Relaxed point defects in GeIn2TeSe (P3m1)

Each is one defect in a periodic cell, named by the atoms that it adds and removes. Nearby atoms may have rearranged, and its site needn't be the most stable one. Unless it was free, the lattice is the bulk crystal's, which may come from another functional.

One In vacancy (Ge14In27Se14Te14, charge +1), relaxed in r2SCAN+rVV10:
69
Lattice="8.2542 7.1484 0 10.3178 -3.5742 0 4.1271 0 -20.6952" pbc="T T T"
Ge 14.447 -1.207 -20.611
Ge 10.326 -1.208 -20.35
Ge 8.24 2.376 -20.307
Ge 14.465 5.9 -20.257
Ge 20.652 2.337 -20.245
Ge 12.346 2.388 -20.233
Ge 16.522 2.383 -20.23
In 10.523 -1.315 -17.748
In 8.063 2.322 -17.698
In 12.32 2.367 -17.602
In 16.376 2.359 -17.598
In 10.459 5.999 -17.62
In 14.52 5.988 -17.633
Te 15.92 -0.199 -16.441
Te 12.901 -0.134 -16.444
Te 4.265 0.145 -16.285
Te 8.487 -0.034 -16.222
Te 18.588 3.504 -16.185
Te 10.151 3.561 -16.211
Te 14.358 3.641 -16.14
Se 6.196 -1.169 -12.95
Se 12.373 2.394 -12.957
Se 16.508 2.389 -12.953
Se 10.32 5.972 -12.957
Se 10.321 -1.174 -12.948
Se 14.44 -1.176 -12.92
Se 8.236 2.398 -12.948
In 4.127 0.002 -11.734
In 8.254 0.009 -11.731
In 12.375 0.014 -11.728
In 16.503 0.012 -11.717
In 10.31 3.584 -11.745
In 14.443 3.586 -11.747
In 18.576 3.579 -11.74
In 4.123 0.005 -8.939
In 8.252 0.011 -8.937
In 12.375 0.013 -8.937
In 6.186 3.586 -8.926
In 10.316 3.583 -8.948
In 14.442 3.587 -8.95
In 18.571 3.583 -8.944
Se 6.188 -1.177 -7.721
Se 10.314 -1.179 -7.722
Se 14.437 -1.179 -7.724
Se 8.255 2.4 -7.722
Se 12.381 2.404 -7.727
Se 16.504 2.407 -7.725
Se 10.314 5.968 -7.725
Te 8.249 0.021 -4.453
Te 6.181 3.587 -4.47
Te 10.309 3.575 -4.488
Te 14.44 3.577 -4.491
Te 18.582 3.553 -4.502
Te 4.125 0.008 -4.448
Te 12.373 0.015 -4.439
In 8.275 -2.394 -3.058
In 2.028 1.188 -3.017
In 6.177 1.211 -2.992
In 10.307 1.202 -2.989
In 14.451 1.21 -2.985
In 12.378 4.75 -3.016
In 8.256 4.752 -2.998
Ge 8.253 -2.424 -0.403
Ge 2.098 1.152 -0.366
Ge 6.203 1.212 -0.378
Ge 14.45 1.217 -0.366
Ge 8.271 4.774 -0.381
Ge 12.395 4.76 -0.402
Ge 10.318 1.257 -0.33

One In vacancy (Ge14In27Se14Te14, charge -1), relaxed in r2SCAN+rVV10:
69
Lattice="8.2542 7.1484 0 10.3178 -3.5742 0 4.1271 0 -20.6952" pbc="T T T"
Ge 10.203 -1.223 -20.38
Ge 12.314 2.469 -20.37
Ge 14.161 -1.064 -20.22
Ge 8.168 2.395 -20.17
Ge 16.444 2.359 -20.188
Ge 20.588 2.373 -20.205
Ge 14.375 5.93 -20.174
In 10.59 -1.309 -17.82
In 12.561 2.238 -17.798
Te 13.332 -0.527 -17.629
In 10.604 5.885 -17.567
In 16.593 2.196 -17.54
In 8.23 2.366 -17.54
In 14.565 5.873 -17.54
Te 8.577 -0.123 -16.258
Te 10.509 3.368 -16.25
Te 4.334 0.086 -16.236
Te 14.497 3.434 -16.15
Te 18.739 3.523 -16.248
Te 16.639 -0.072 -15.964
Se 6.201 -1.155 -12.979
Se 10.339 -1.163 -12.952
Se 14.417 -1.153 -12.966
Se 8.267 2.389 -12.963
Se 12.391 2.396 -12.95
Se 16.515 2.427 -12.963
Se 10.317 5.97 -12.981
In 4.124 0.019 -11.787
In 16.51 0.024 -11.791
In 10.321 3.587 -11.761
In 14.455 3.614 -11.758
In 18.59 3.592 -11.756
In 8.264 0.012 -11.747
In 12.382 0.025 -11.718
In 4.108 0.028 -8.984
In 8.229 0.023 -8.953
In 6.17 3.609 -8.987
In 10.301 3.602 -8.965
In 14.423 3.61 -8.961
In 18.557 3.604 -8.959
In 12.363 0.03 -8.933
Se 14.44 -1.164 -7.75
Se 8.226 2.424 -7.755
Se 6.157 -1.152 -7.734
Se 10.294 -1.158 -7.732
Se 12.364 2.422 -7.735
Se 16.489 2.417 -7.749
Se 10.307 5.993 -7.75
Te 8.131 0.028 -4.454
Te 6.114 3.613 -4.459
Te 10.233 3.589 -4.538
Te 14.342 3.575 -4.468
Te 18.535 3.646 -4.503
Te 12.331 -0.022 -4.406
Te 3.95 0.053 -4.279
In 8.18 -2.396 -3.032
In 10.24 1.216 -3.033
In 12.264 4.72 -2.969
In 8.208 4.827 -3.034
In 6.096 1.243 -2.946
In 14.383 1.207 -2.928
In 12.183 -2.327 -2.766
Ge 8.138 -2.399 -0.42
Ge 10.256 1.287 -0.422
Ge 12.271 4.753 -0.361
Ge 8.2 4.864 -0.416
Ge 6.109 1.232 -0.344
Ge 14.394 1.217 -0.305
Ge 1.899 1.259 -0.105

One In vacancy (Ge14In27Se14Te14, charge -2, atomic moments summing to 0.7 μB), relaxed in r2SCAN+rVV10:
69
Lattice="8.2542 7.1484 0 10.3178 -3.5742 0 4.1271 0 -20.6952" pbc="T T T"
Ge 10.315 -1.225 -20.312
Ge 14.445 -1.231 -20.322
Ge 8.253 2.348 -20.315
Ge 12.376 2.347 -20.319
Ge 16.505 2.349 -20.321
Ge 20.637 2.349 -20.312
Ge 14.44 5.925 -20.31
In 10.329 -1.222 -17.682
In 14.45 -1.242 -17.693
In 8.261 2.356 -17.685
In 12.39 2.355 -17.69
In 16.518 2.355 -17.691
In 20.662 2.366 -17.684
In 14.432 5.942 -17.681
Te 4.132 -0.032 -16.16
Te 8.255 -0.039 -16.205
Te 12.398 -0.036 -16.208
Te 16.504 -0.039 -16.212
Te 10.327 3.548 -16.208
Te 14.452 3.549 -16.213
Te 18.587 3.532 -16.205
Se 10.328 -1.165 -12.995
Se 8.246 2.41 -12.994
Se 12.391 2.427 -13.001
Se 16.515 2.405 -13.041
Se 14.443 -1.323 -12.595
Se 6.043 -1.089 -12.604
Se 10.475 6.085 -12.59
In 10.307 3.585 -11.752
In 14.475 3.578 -11.754
In 18.548 3.586 -11.753
In 8.274 0.015 -11.75
In 12.375 0.055 -11.742
In 16.515 0.053 -11.74
In 4.124 0.013 -10.378
In 8.271 0.029 -8.967
In 12.378 0.06 -8.958
In 10.305 3.597 -8.968
In 14.474 3.589 -8.968
In 18.544 3.597 -8.965
In 6.187 3.634 -8.947
Se 14.439 -1.31 -8.09
Se 6.029 -1.073 -8.135
Se 10.472 6.096 -8.137
Se 10.32 -1.156 -7.719
Se 8.248 2.419 -7.716
Se 12.39 2.441 -7.72
Se 16.513 2.425 -7.668
Te 4.124 -0.012 -4.588
Te 8.241 -0.02 -4.545
Te 12.387 -0.017 -4.538
Te 6.179 3.56 -4.536
Te 10.312 3.576 -4.531
Te 14.436 3.576 -4.534
Te 18.583 3.558 -4.538
In 8.257 -2.405 -3.062
In 2.081 1.164 -3.066
In 6.17 1.162 -3.069
In 10.312 1.17 -3.071
In 14.442 1.181 -3.058
In 8.244 4.747 -3.055
In 12.374 4.773 -3.058
Ge 8.261 -2.393 -0.434
Ge 2.076 1.181 -0.438
Ge 6.195 1.182 -0.438
Ge 10.323 1.181 -0.439
Ge 14.455 1.186 -0.431
Ge 8.261 4.759 -0.431
Ge 12.387 4.762 -0.429

One Ge vacancy (Ge13In28Se14Te14, charge -2), loosely relaxed in r2SCAN+rVV10:
69
Lattice="8.2542 7.1484 0 10.3178 -3.5742 0 4.1271 0 -20.6952" pbc="T T T"
Ge 10.312 -1.189 -20.6
Ge 8.278 2.34 -20.637
Ge 12.337 2.326 -20.604
Ge 14.361 -1.209 -20.356
Ge 20.668 2.274 -20.357
Ge 14.487 6.001 -20.369
Ge 16.528 2.353 -20.212
In 10.352 -1.185 -17.955
In 8.305 2.319 -17.988
In 12.345 2.345 -17.958
In 14.478 5.936 -17.756
In 14.442 -1.217 -17.748
In 20.651 2.324 -17.742
In 16.529 2.353 -17.623
Te 8.325 -0.019 -16.356
Te 16.594 -0.118 -16.313
Te 4.144 -0.043 -16.255
Te 12.362 0.002 -16.341
Te 10.304 3.48 -16.34
Te 14.36 3.52 -16.305
Te 18.62 3.629 -16.289
Se 6.187 -1.165 -12.974
Se 10.315 -1.165 -12.951
Se 14.435 -1.159 -12.965
Se 8.253 2.415 -12.96
Se 16.506 2.408 -12.957
Se 10.312 5.977 -12.961
Se 12.371 2.407 -12.945
In 4.125 0.023 -11.757
In 8.246 0.024 -11.75
In 12.377 0.017 -11.729
In 16.503 0.017 -11.74
In 10.31 3.595 -11.73
In 14.442 3.601 -11.745
In 18.571 3.593 -11.738
In 4.136 0.025 -8.955
In 8.23 0.029 -8.951
In 12.38 0.015 -8.928
In 6.178 3.581 -8.938
In 10.303 3.591 -8.93
In 14.446 3.606 -8.943
In 18.566 3.591 -8.935
Se 6.183 -1.159 -7.716
Se 10.292 -1.159 -7.739
Se 14.441 -1.179 -7.711
Se 8.237 2.405 -7.713
Se 12.384 2.413 -7.741
Se 16.498 2.397 -7.732
Se 10.328 5.993 -7.736
Te 12.352 -0.013 -4.553
Te 10.284 3.562 -4.573
Te 14.456 3.594 -4.551
Te 18.549 3.561 -4.648
Te 4.386 0.141 -3.895
Te 6.155 3.264 -3.891
Te 7.965 0.154 -3.834
In 8.304 -2.458 -3.016
In 1.97 1.156 -3.048
In 10.381 1.207 -2.987
In 14.377 1.25 -3.023
In 12.33 4.683 -3.023
In 8.268 4.819 -3.035
In 6.197 1.171 -1.452
Ge 8.24 -2.499 -0.409
Ge 10.397 1.229 -0.37
Ge 14.404 1.235 -0.407
Ge 1.979 1.264 -0.438
Ge 12.373 4.685 -0.402
Ge 8.364 4.792 -0.418

One Ge vacancy (Ge13In28Se14Te14, charge -1, atomic moments summing to 0.6 μB), relaxed in r2SCAN+rVV10:
69
Lattice="8.2542 7.1484 0 10.3178 -3.5742 0 4.1271 0 -20.6952" pbc="T T T"
Ge 10.341 -1.171 -20.589
Ge 8.281 2.363 -20.583
Ge 12.361 2.361 -20.563
Ge 14.381 -1.223 -20.343
Ge 20.645 2.287 -20.33
Ge 14.505 5.968 -20.35
Ge 16.49 2.358 -20.198
In 10.353 -1.196 -17.947
In 8.314 2.315 -17.94
In 12.321 2.338 -17.916
In 14.443 -1.219 -17.736
In 20.644 2.323 -17.718
In 14.463 5.926 -17.736
In 16.516 2.348 -17.607
Te 8.325 -0.036 -16.356
Te 16.591 -0.122 -16.307
Te 12.356 -0.008 -16.335
Te 10.3 3.484 -16.306
Te 14.345 3.512 -16.299
Te 18.607 3.624 -16.287
Te 4.139 -0.04 -16.247
Se 6.189 -1.164 -12.979
Se 10.314 -1.163 -12.958
Se 14.436 -1.158 -12.971
Se 8.249 2.414 -12.964
Se 12.371 2.409 -12.954
Se 16.505 2.407 -12.965
Se 10.311 5.979 -12.967
In 4.125 0.024 -11.763
In 8.246 0.024 -11.752
In 14.442 3.601 -11.752
In 12.377 0.019 -11.739
In 16.502 0.019 -11.743
In 10.309 3.595 -11.74
In 18.569 3.595 -11.746
In 4.137 0.029 -8.961
In 8.231 0.032 -8.954
In 12.382 0.016 -8.938
In 6.181 3.583 -8.941
In 10.304 3.591 -8.94
In 14.446 3.608 -8.95
In 18.566 3.596 -8.944
Se 6.183 -1.157 -7.72
Se 10.294 -1.155 -7.744
Se 14.442 -1.174 -7.714
Se 8.241 2.408 -7.714
Se 12.383 2.413 -7.748
Se 16.501 2.401 -7.738
Se 10.328 5.993 -7.745
Te 18.577 3.578 -4.657
Te 10.297 3.586 -4.565
Te 14.471 3.579 -4.57
Te 12.351 -0.013 -4.55
Te 4.415 0.157 -3.868
Te 7.955 0.158 -3.861
Te 6.151 3.266 -3.908
In 8.259 4.833 -3.059
In 8.308 -2.461 -3.035
In 1.973 1.168 -3.04
In 10.372 1.22 -3.012
In 14.374 1.25 -3.027
In 12.369 4.674 -3.028
In 6.184 1.165 -1.493
Ge 8.252 -2.504 -0.429
Ge 2.005 1.219 -0.435
Ge 10.379 1.191 -0.4
Ge 14.38 1.234 -0.413
Ge 12.387 4.676 -0.412
Ge 8.322 4.803 -0.443

One Te vacancy (Ge14In28Se14Te13, charge -2), relaxed in r2SCAN+rVV10:
69
Lattice="8.2542 7.1484 0 10.3178 -3.5742 0 4.1271 0 -20.6952" pbc="T T T"
Ge 10.347 -1.202 -20.273
Ge 8.27 2.396 -20.274
Ge 12.428 2.418 -20.275
Ge 16.539 2.384 -20.299
Ge 14.446 -1.13 -20.165
Ge 20.732 2.426 -20.224
Ge 14.476 5.95 -20.247
In 16.576 2.206 -17.671
In 10.142 -1.3 -17.632
In 12.427 2.305 -17.625
In 8.247 2.362 -17.638
In 13.903 5.804 -17.628
In 11.06 6.233 -17.629
In 14.082 -1.689 -17.526
Te 18.806 3.374 -16.362
Te 16.311 -0.228 -16.286
Te 7.926 -0.115 -16.329
Te 10.354 3.624 -16.267
Te 14.565 3.425 -16.151
Te 12.153 -0.029 -16.129
Se 6.162 -1.178 -12.969
Se 10.285 -1.189 -12.992
Se 14.432 -1.2 -12.982
Se 8.245 2.387 -13.004
Se 12.373 2.391 -12.991
Se 16.51 2.382 -12.983
Se 10.326 5.979 -12.975
In 8.235 0.008 -11.772
In 12.359 -0.005 -11.793
In 16.506 -0.009 -11.782
In 10.308 3.574 -11.792
In 14.438 3.567 -11.776
In 18.563 3.58 -11.778
In 4.118 0.005 -11.73
In 8.243 0.01 -8.97
In 12.375 0.012 -8.988
In 6.186 3.582 -8.979
In 10.317 3.588 -8.988
In 14.442 3.591 -8.973
In 18.563 3.592 -8.979
In 4.126 0.018 -8.938
Se 10.312 -1.17 -7.761
Se 8.253 2.404 -7.765
Se 12.374 2.398 -7.768
Se 16.507 2.397 -7.763
Se 10.303 5.975 -7.763
Se 6.19 -1.177 -7.735
Se 14.435 -1.159 -7.749
Te 10.362 3.632 -4.589
Te 8.266 0.056 -4.507
Te 6.197 3.592 -4.502
Te 14.48 3.6 -4.508
Te 18.589 3.626 -4.485
Te 4.135 0.049 -4.42
Te 12.421 0.04 -4.437
In 8.265 -2.324 -2.997
In 6.224 1.228 -2.962
In 14.502 1.237 -2.955
In 10.327 1.28 -3.025
In 8.299 4.767 -3.049
In 12.403 4.757 -3.003
In 2.044 1.227 -2.927
Ge 8.317 -2.332 -0.388
Ge 10.352 1.224 -0.4
Ge 8.307 4.816 -0.438
Ge 12.414 4.802 -0.379
Ge 2.057 1.235 -0.318
Ge 6.232 1.23 -0.332
Ge 14.537 1.254 -0.322

One Te vacancy (Ge14In28Se14Te13, charge -1, atomic moments summing to 0.6 μB), relaxed in r2SCAN+rVV10:
69
Lattice="8.2542 7.1484 0 10.3178 -3.5742 0 4.1271 0 -20.6952" pbc="T T T"
Ge 10.325 -1.22 -20.279
Ge 8.262 2.379 -20.279
Ge 12.408 2.385 -20.272
Ge 16.533 2.359 -20.287
Ge 14.436 5.931 -20.265
Ge 14.428 -1.203 -20.219
Ge 20.707 2.389 -20.229
In 16.578 2.265 -17.664
In 8.285 2.424 -17.652
In 14.206 -1.638 -17.576
In 10.156 -1.27 -17.647
In 12.45 2.305 -17.632
In 13.967 5.945 -17.637
In 10.971 6.228 -17.63
Te 16.355 -0.18 -16.266
Te 7.993 -0.036 -16.302
Te 18.801 3.427 -16.319
Te 10.408 3.671 -16.261
Te 12.235 -0.072 -16.171
Te 14.542 3.537 -16.185
Se 6.159 -1.17 -12.968
Se 10.291 -1.184 -12.985
Se 14.433 -1.197 -12.98
Se 8.249 2.395 -12.992
Se 12.374 2.392 -12.986
Se 16.506 2.391 -12.984
Se 10.323 5.982 -12.97
In 8.237 0.012 -11.771
In 12.364 -0.002 -11.783
In 16.503 0.001 -11.78
In 10.312 3.582 -11.781
In 14.437 3.577 -11.776
In 18.563 3.583 -11.769
In 4.116 0.01 -11.726
In 8.246 0.016 -8.972
In 12.375 0.014 -8.982
In 6.183 3.59 -8.98
In 10.314 3.589 -8.982
In 14.437 3.589 -8.977
In 18.564 3.589 -8.971
In 4.121 0.017 -8.937
Se 10.311 -1.169 -7.762
Se 14.437 -1.158 -7.751
Se 8.247 2.408 -7.765
Se 12.372 2.401 -7.766
Se 16.5 2.402 -7.761
Se 10.303 5.971 -7.752
Se 6.193 -1.178 -7.747
Te 8.266 0.039 -4.494
Te 6.188 3.577 -4.504
Te 10.346 3.582 -4.525
Te 14.453 3.592 -4.494
Te 18.587 3.605 -4.478
Te 4.138 0.022 -4.437
Te 12.416 0.028 -4.442
In 8.253 -2.351 -3.012
In 2.062 1.213 -2.956
In 6.215 1.212 -2.973
In 10.329 1.216 -2.989
In 14.495 1.224 -2.965
In 8.275 4.753 -3.047
In 12.383 4.757 -2.987
Ge 8.279 -2.375 -0.401
Ge 10.342 1.191 -0.36
Ge 8.278 4.782 -0.438
Ge 12.39 4.778 -0.361
Ge 2.061 1.207 -0.343
Ge 6.216 1.205 -0.345
Ge 14.517 1.228 -0.335

One interstitial In atom (Ge14In29Se14Te14, charge +1), relaxed in r2SCAN+rVV10:
71
Lattice="8.2542 7.1484 0 10.3178 -3.5742 0 4.1271 0 -20.6952" pbc="T T T"
Ge 10.324 -1.219 -20.413
Ge 14.435 -1.213 -20.378
Ge 8.254 2.366 -20.387
Ge 16.501 2.384 -20.417
Ge 20.612 2.354 -20.422
Ge 14.44 5.934 -20.394
Ge 12.372 2.361 -20.333
In 10.448 -1.273 -17.804
In 14.404 -1.193 -17.766
In 20.519 2.275 -17.818
In 8.29 2.378 -17.776
In 16.492 2.524 -17.811
In 14.441 5.907 -17.78
In 12.383 2.362 -17.707
Te 4.044 -0.078 -16.37
Te 8.326 -0.074 -16.363
Te 16.505 0.073 -16.382
Te 12.386 -0.023 -16.208
Te 10.309 3.539 -16.22
Te 18.581 3.543 -16.239
Te 14.44 3.568 -16.218
In 6.176 1.198 -14.52
Se 10.302 -1.185 -12.905
Se 12.374 2.4 -12.909
Se 16.531 2.36 -12.904
Se 10.335 5.99 -12.897
Se 6.198 -1.217 -12.763
Se 8.298 2.403 -12.756
Se 14.427 -1.158 -12.743
In 18.578 3.58 -11.675
In 4.085 -0.022 -11.569
In 8.311 -0.032 -11.573
In 12.289 0.059 -11.629
In 16.533 0.055 -11.565
In 14.467 3.473 -11.64
In 10.406 3.641 -11.621
In 18.561 3.576 -8.877
In 4.104 0.003 -8.794
In 8.257 -0.008 -8.799
In 12.34 0.022 -8.841
In 14.434 3.55 -8.847
In 6.19 3.598 -8.792
In 10.331 3.599 -8.833
Se 6.177 -1.202 -7.65
Se 14.418 -1.162 -7.654
Se 10.315 -1.208 -7.629
Se 8.266 2.397 -7.647
Se 12.372 2.395 -7.621
Se 16.513 2.415 -7.627
Se 10.285 5.976 -7.623
Te 14.451 3.581 -4.562
Te 4.136 0.032 -4.542
Te 8.255 0.011 -4.542
Te 12.355 -0.002 -4.547
Te 6.197 3.582 -4.545
Te 10.316 3.575 -4.529
Te 18.592 3.561 -4.537
In 8.268 -2.392 -3.108
In 2.065 1.195 -3.067
In 6.203 1.2 -3.074
In 10.311 1.191 -3.063
In 14.428 1.184 -3.113
In 8.254 4.757 -3.068
In 12.392 4.783 -3.111
Ge 8.266 -2.379 -0.496
Ge 2.068 1.201 -0.454
Ge 6.204 1.203 -0.459
Ge 14.435 1.192 -0.501
Ge 8.257 4.757 -0.456
Ge 12.387 4.785 -0.501
Ge 10.309 1.2 -0.449

One interstitial In atom (Ge14In29Se14Te14, charge +3), relaxed in r2SCAN+rVV10:
71
Lattice="8.2542 7.1484 0 10.3178 -3.5742 0 4.1271 0 -20.6952" pbc="T T T"
Ge 14.426 -1.202 -20.457
Ge 8.273 2.363 -20.454
Ge 10.301 -1.207 -20.389
Ge 16.5 2.365 -20.381
Ge 20.651 2.371 -20.385
Ge 14.44 5.913 -20.425
Ge 12.375 2.362 -20.321
In 14.363 -1.184 -17.854
In 8.35 2.375 -17.853
In 10.458 -1.272 -17.758
In 20.515 2.269 -17.752
In 14.433 5.85 -17.821
In 12.386 2.369 -17.693
In 16.477 2.537 -17.747
Te 16.513 -0.032 -16.478
Te 4.13 -0.015 -16.386
Te 8.248 -0.03 -16.398
Te 12.412 -0.023 -16.199
Te 10.299 3.521 -16.192
Te 18.576 3.547 -16.193
Te 14.421 3.578 -16.166
In 6.194 1.214 -14.53
Se 10.259 -1.187 -12.909
Se 16.538 2.34 -12.924
Se 12.368 2.402 -12.945
Se 10.332 6.01 -12.909
Se 14.5 -1.206 -12.773
Se 6.184 -1.116 -12.752
Se 8.189 2.345 -12.762
In 12.292 0.033 -11.699
In 14.47 3.489 -11.701
In 10.371 3.638 -11.689
In 18.564 3.575 -11.664
In 4.051 -0.019 -11.512
In 8.312 -0.044 -11.496
In 16.51 0.078 -11.506
In 12.389 0 -8.887
In 10.291 3.587 -8.877
In 14.454 3.594 -8.888
In 18.564 3.584 -8.866
In 4.1 0.009 -8.743
In 8.27 0 -8.725
In 6.187 3.607 -8.734
Se 12.376 2.403 -7.725
Se 6.179 -1.205 -7.625
Se 10.368 -1.192 -7.629
Se 14.417 -1.156 -7.614
Se 8.273 2.413 -7.608
Se 16.497 2.448 -7.625
Se 10.274 5.947 -7.633
Te 10.32 3.585 -4.552
Te 14.431 3.567 -4.572
Te 4.138 0.011 -4.535
Te 8.278 0.002 -4.538
Te 12.385 0.012 -4.49
Te 6.187 3.574 -4.523
Te 18.577 3.568 -4.517
In 8.234 -2.399 -3.114
In 2.072 1.182 -3.074
In 6.214 1.176 -3.09
In 10.319 1.222 -3.073
In 14.459 1.212 -3.073
In 8.258 4.746 -3.082
In 12.388 4.762 -3.104
Ge 8.241 -2.379 -0.48
Ge 6.226 1.192 -0.472
Ge 10.309 1.221 -0.453
Ge 8.255 4.748 -0.464
Ge 12.392 4.765 -0.485
Ge 2.07 1.185 -0.449
Ge 14.454 1.214 -0.444

One interstitial In atom (Ge14In29Se14Te14, charge -1), loosely relaxed in r2SCAN+rVV10:
71
Lattice="8.2542 7.1484 0 10.3178 -3.5742 0 4.1271 0 -20.6952" pbc="T T T"
Ge 14.397 -1.262 -20.27
Ge 20.599 2.301 -20.258
Ge 10.296 -1.27 -20.242
Ge 8.215 2.334 -20.238
Ge 12.385 2.332 -20.232
Ge 16.475 2.321 -20.207
Ge 14.439 5.9 -20.246
In 14.382 -1.268 -17.656
In 10.279 -1.277 -17.633
In 8.203 2.298 -17.627
In 12.356 2.313 -17.618
In 16.463 2.307 -17.603
In 20.586 2.292 -17.647
In 14.424 5.867 -17.629
Te 4.089 -0.089 -16.195
Te 8.222 -0.092 -16.151
Te 12.336 -0.087 -16.162
Te 16.447 -0.096 -16.168
Te 10.272 3.487 -16.167
Te 18.538 3.487 -16.165
Te 14.408 3.496 -16.132
Se 10.148 5.933 -13.188
Se 10.243 -1.215 -13.053
Se 12.303 2.411 -13.053
Se 6.101 -1.202 -13.005
Se 14.347 -1.199 -13.023
Se 8.188 2.35 -13.011
Se 16.456 2.394 -13.03
In 12.285 0.014 -11.868
In 16.413 -0.022 -11.872
In 10.235 3.632 -11.88
In 8.174 -0.048 -11.831
In 14.382 3.556 -11.82
In 18.538 3.552 -11.813
In 3.94 -0.075 -11.738
In 8.281 -0.088 -9.063
In 12.246 0.213 -9.101
In 6.19 3.655 -9.117
In 10.406 3.841 -9.109
In 14.528 3.408 -9.031
In 18.681 3.636 -9.018
In 4.447 0.225 -8.931
Se 8.312 2.426 -8.021
Se 10.366 -1.13 -7.799
Se 14.318 -0.72 -7.81
Se 16.653 2.363 -7.804
Se 12.296 2.539 -7.822
Se 10.443 6.129 -7.809
Se 6.457 -1.487 -7.717
In 6.126 1.223 -6.409
Te 14.431 3.594 -4.593
Te 12.384 0.008 -4.533
Te 10.309 3.562 -4.479
Te 18.589 3.588 -4.498
Te 8.249 0.003 -4.361
Te 4.097 -0.022 -4.292
Te 6.192 3.61 -4.328
In 8.222 -2.473 -2.998
In 10.374 1.191 -2.962
In 14.367 1.269 -2.983
In 12.403 4.646 -2.954
In 12.308 -2.309 -2.947
In 8.324 4.81 -2.943
In 6.194 1.196 -2.834
Ge 8.222 -2.451 -0.368
Ge 14.395 1.161 -0.353
Ge 2.034 1.164 -0.338
Ge 10.314 1.151 -0.345
Ge 8.249 4.737 -0.33
Ge 12.37 4.706 -0.334
Ge 6.177 1.158 -0.246

One interstitial In atom (Ge14In29Se14Te14, charge -3), loosely relaxed in r2SCAN+rVV10:
71
Lattice="8.2542 7.1484 0 10.3178 -3.5742 0 4.1271 0 -20.6952" pbc="T T T"
Ge 10.297 -1.213 -20.289
Ge 14.435 -1.218 -20.291
Ge 12.358 2.349 -20.327
Ge 16.499 2.343 -20.331
Ge 8.244 2.358 -20.321
Ge 20.619 2.351 -20.298
Ge 14.442 5.926 -20.279
In 10.313 -1.261 -17.666
In 14.445 -1.263 -17.667
In 8.267 2.302 -17.689
In 12.388 2.293 -17.704
In 16.486 2.277 -17.706
In 10.3 5.866 -17.672
In 14.45 5.865 -17.644
Te 4.113 -0.083 -16.192
Te 8.254 -0.072 -16.172
Te 12.377 -0.083 -16.181
Te 16.526 -0.099 -16.184
Te 10.33 3.468 -16.188
Te 14.443 3.455 -16.189
Te 18.543 3.482 -16.209
Se 14.458 5.692 -13.465
Se 10.6 -1.37 -13.066
Se 14.506 -1.145 -12.948
Se 8.273 2.301 -12.896
Se 12.325 2.299 -12.862
Se 16.559 2.32 -12.884
Se 10.35 5.845 -12.927
In 8.282 -0.471 -12.007
In 4.315 -0.079 -11.852
In 14.45 3.585 -11.843
In 18.674 3.479 -11.678
In 12.446 -0.08 -11.617
In 16.565 -0.112 -11.623
In 10.284 3.477 -11.601
In 6.462 0.5 -9.907
In 9.435 0.836 -9.504
In 3.383 0.31 -9.014
In 14.315 3.828 -9.043
In 18.464 3.723 -8.877
In 12.511 0.032 -8.811
In 6.219 3.736 -8.825
In 10.284 3.89 -8.794
Se 5.691 -1.031 -7.842
Se 12.358 2.515 -7.767
Se 10.378 -1.089 -7.669
Se 16.325 2.649 -7.731
Se 8.282 2.64 -7.564
Se 14.546 -0.988 -7.478
Se 9.987 6.092 -7.354
Te 8.23 0.032 -4.567
Te 4.091 0.033 -4.544
Te 12.362 0.026 -4.526
Te 6.194 3.607 -4.523
Te 10.305 3.621 -4.511
Te 14.426 3.635 -4.521
Te 18.521 3.625 -4.485
In 6.167 1.199 -3.067
In 10.287 1.209 -3.057
In 14.434 1.227 -3.073
In 8.223 -2.32 -3.019
In 2.049 1.211 -3.036
In 8.238 4.795 -3.025
In 12.367 4.806 -3.033
Ge 14.444 1.19 -0.453
Ge 8.24 -2.377 -0.397
Ge 2.055 1.183 -0.41
Ge 6.18 1.183 -0.445
Ge 10.304 1.181 -0.437
Ge 8.256 4.772 -0.407
Ge 12.38 4.767 -0.416

One interstitial In atom (Ge14In29Se14Te14, charge +2, atomic moments summing to 0.6 μB), relaxed in r2SCAN+rVV10:
71
Lattice="8.2542 7.1484 0 10.3178 -3.5742 0 4.1271 0 -20.6952" pbc="T T T"
Ge 10.315 -1.214 -20.401
Ge 14.431 -1.209 -20.419
Ge 8.264 2.36 -20.421
Ge 16.502 2.374 -20.399
Ge 20.635 2.36 -20.399
Ge 14.442 5.923 -20.407
Ge 12.376 2.359 -20.329
In 10.456 -1.274 -17.781
In 14.386 -1.191 -17.813
In 20.515 2.267 -17.78
In 8.32 2.37 -17.816
In 16.488 2.537 -17.781
In 14.439 5.877 -17.798
In 12.386 2.363 -17.703
Te 8.289 -0.056 -16.374
Te 4.088 -0.047 -16.376
Te 16.512 0.021 -16.432
Te 12.402 -0.025 -16.205
Te 10.304 3.524 -16.205
Te 18.578 3.546 -16.211
Te 14.434 3.569 -16.192
In 6.189 1.214 -14.531
Se 10.278 -1.182 -12.909
Se 12.367 2.404 -12.931
Se 16.527 2.357 -12.917
Se 10.327 6 -12.905
Se 6.187 -1.164 -12.764
Se 14.461 -1.179 -12.765
Se 8.24 2.376 -12.758
In 12.289 0.049 -11.666
In 14.461 3.486 -11.668
In 10.386 3.642 -11.652
In 18.566 3.581 -11.669
In 4.064 -0.019 -11.544
In 8.307 -0.038 -11.536
In 16.516 0.072 -11.537
In 12.365 0.014 -8.863
In 10.311 3.596 -8.85
In 14.442 3.576 -8.863
In 18.563 3.582 -8.869
In 4.101 0.009 -8.771
In 8.263 -0.001 -8.762
In 6.187 3.606 -8.763
Se 12.374 2.401 -7.667
Se 6.177 -1.199 -7.635
Se 10.342 -1.197 -7.628
Se 14.417 -1.158 -7.632
Se 8.266 2.408 -7.626
Se 16.505 2.434 -7.623
Se 10.28 5.965 -7.624
Te 14.441 3.57 -4.562
Te 4.137 0.02 -4.541
Te 8.268 0.004 -4.541
Te 12.377 0 -4.521
Te 6.191 3.574 -4.533
Te 10.318 3.578 -4.536
Te 18.586 3.563 -4.529
In 8.252 -2.398 -3.11
In 2.07 1.186 -3.075
In 6.209 1.185 -3.084
In 10.319 1.201 -3.07
In 14.446 1.194 -3.089
In 8.256 4.751 -3.075
In 12.391 4.773 -3.107
Ge 8.254 -2.383 -0.488
Ge 2.069 1.191 -0.458
Ge 6.216 1.196 -0.469
Ge 10.311 1.209 -0.454
Ge 14.447 1.2 -0.47
Ge 8.259 4.752 -0.46
Ge 12.392 4.775 -0.493
